Relaxed structures: ScSnSe2I

A uniaxial stress strained ScSnSe2I along [001]. Positive strain is tensile. Indices refer to the conventional cell of the ordered crystal (I-4m2). The atoms and the rest of the lattice relaxed, so that the only stress is the imposed one.

ScSnSe2I (I-4m2), +1% uniaxial strain along [001], relaxed in PBE (VASP):
{"group": "I-4m2", "cell": {"a": 4.477, "c": 17.117}, "sites": [["I", "2c", 0, 0.5, 0.25], ["Sc", "2b", 0, 0, 0.5], ["Se", "4f", 0, 0.5, 0.5785], ["Sn", "2d", 0, 0.5, 0.75]]}

ScSnSe2I (I-4m2), +2% uniaxial strain along [001], relaxed in PBE (VASP):
{"group": "I-4m2", "cell": {"a": 4.465, "c": 17.287}, "sites": [["I", "2c", 0, 0.5, 0.25], ["Sc", "2b", 0, 0, 0.5], ["Se", "4f", 0, 0.5, 0.579], ["Sn", "2d", 0, 0.5, 0.75]]}

ScSnSe2I (I-4m2), +3% uniaxial strain along [001], relaxed in PBE (VASP):
{"group": "I-4m2", "cell": {"a": 4.453, "c": 17.456}, "sites": [["I", "2c", 0, 0.5, 0.25], ["Sc", "2b", 0, 0, 0.5], ["Se", "4f", 0, 0.5, 0.5794], ["Sn", "2d", 0, 0.5, 0.75]]}

ScSnSe2I (I-4m2), +3% uniaxial strain along [001], other dimensions held, relaxed in PBE (VASP):
{"group": "I-4m2", "cell": {"a": 4.491, "c": 17.456}, "sites": [["I", "2c", 0, 0.5, 0.25], ["Sc", "2b", 0, 0, 0.5], ["Se", "4f", 0, 0.5, 0.5787], ["Sn", "2d", 0, 0.5, 0.75]]}
